Relaxed point defects in ThLa7Sc8O24 (P-1)

Each is one defect in a periodic cell, named by the atoms that it adds and removes. Nearby atoms may have rearranged, and its site needn't be the most stable one. Unless it was free, the lattice is the bulk crystal's, which may come from another functional.

One O vacancy (La14O47Sc16Th2, net moment 0.7 μB), relaxed in r2SCAN:
79
Lattice="8.1252 0.001 -0.0007 7.9304 8.1258 -0.0011 15.8594 16.2508 16.1661" pbc="T T T"
Sc 6.043 1.975 0
Sc 10.024 6.101 0.003
Sc 14.06 6.15 0.004
O 4.01 2.394 0.44
O 9.651 4.071 0.403
O 7.979 6.622 0.44
O 6.651 2.237 2.027
La 11.843 4.23 2.015
La 7.839 4.299 1.998
O 5.676 5.613 2.013
O 10.527 6.386 2.012
La 11.885 8.361 1.979
O 9.633 9.599 2
Th 15.844 8.299 2.09
O 9.674 4.062 3.605
O 7.97 6.523 3.585
O 13.7 8.126 3.559
O 11.948 10.533 3.59
Sc 10.023 6.097 4.04
Sc 14.06 6.092 4.046
Sc 9.938 10.15 4.038
Sc 13.98 10.164 4.041
O 16.024 9.722 4.402
O 14.33 12.201 4.43
O 12.048 5.717 4.453
O 10.337 8.124 4.489
O 14.325 6.628 6.054
La 12.141 7.9 6.076
La 8.177 7.979 6.075
O 13.461 9.896 6.056
O 18.292 10.684 6.054
La 12.136 12.04 6.068
La 16.118 11.953 6.055
O 17.408 13.949 6.054
O 10.349 8.127 7.678
O 16.018 9.782 7.655
O 14.313 12.192 7.658
O 19.978 13.838 7.664
Sc 13.984 10.159 8.079
Sc 18.037 10.161 8.085
Sc 13.878 14.218 8.075
Sc 17.941 14.215 8.083
O 11.941 10.539 8.5
O 17.613 12.186 8.501
O 15.901 14.6 8.499
O 21.572 16.251 8.491
O 14.515 10.418 10.107
La 19.781 12.33 10.103
La 15.798 12.423 10.089
O 13.62 13.688 10.101
O 18.454 14.484 10.115
La 23.752 16.388 10.097
La 19.774 16.485 10.074
O 17.581 17.755 10.11
O 17.578 12.18 11.715
O 15.89 14.614 11.722
O 21.557 16.242 11.692
O 19.854 18.625 11.7
Sc 13.872 14.214 12.112
Sc 17.929 14.202 12.12
Sc 21.894 18.271 12.119
Sc 25.963 18.297 12.124
O 22.228 20.312 12.541
O 19.969 13.843 12.57
O 18.132 16.249 12.614
O 23.931 17.843 12.611
O 22.342 14.795 14.139
La 20.075 16.025 14.09
O 21.398 18.018 14.132
O 26.226 18.835 14.141
Th 16.133 16.104 14.169
La 20.108 20.15 14.178
La 24.017 20.077 14.159
O 25.253 22.127 14.157
O 18.185 16.262 15.653
O 23.957 17.84 15.708
O 27.901 21.988 15.739
O 22.268 20.336 15.783
Sc 17.857 18.297 16.152
